Relaxed surfaces of ScNiGa (C2/m)

Miller indices refer to the conventional cell with roughly a = 9.3 Å, b = 4.1 Å, c = 6.4 Å, beta = 128.8°. A slab's termination, or an adsorbate's site, needn't be the most stable one. Unless it was free, the lattice is the bulk crystal's, which may come from another functional.

A (40-3) slab (12 Ga, 12 Ni and 12 Sc atoms), relaxed in r2SCAN:
36
Lattice="4.0716 0 0 -2.0358 11.5927 0 0 0 28.0334" pbc="T T F"
Sc 2.036 10.532 7.802
Ga 2.036 7.941 8.788
Ni 0 9.15 8.927
Ni 0 11.516 9.217
Ga 0 1.238 9.426
Sc 0 6.069 9.583
Ga 0 3.457 10.726
Sc 2.036 10.273 10.741
Ni 2.036 4.697 10.949
Ni 2.036 7.086 11.069
Ga 0 8.318 11.318
Sc 2.036 1.503 11.406
Sc 0 5.708 12.625
Ni 0 0.15 12.884
Ga 0 10.445 12.883
Ni 0 2.501 13.09
Ga 2.036 3.73 13.215
Sc 2.036 8.393 13.467
Sc 2.036 1.167 14.567
Ga 2.036 5.829 14.819
Ni 0 7.059 14.943
Ni 0 9.409 15.149
Ga 2.036 10.708 15.151
Sc 0 3.851 15.409
Sc 2.036 8.057 16.627
Ga 0 1.242 16.715
Ni 2.036 2.473 16.965
Ni 2.036 4.863 17.085
Ga 0 6.103 17.307
Sc 0 10.879 17.293
Sc 0 3.49 18.45
Ga 0 8.322 18.608
Ni 2.036 9.636 18.816
Ni 0 0.409 19.106
Ga 2.036 1.618 19.246
Sc 0 10.62 20.231
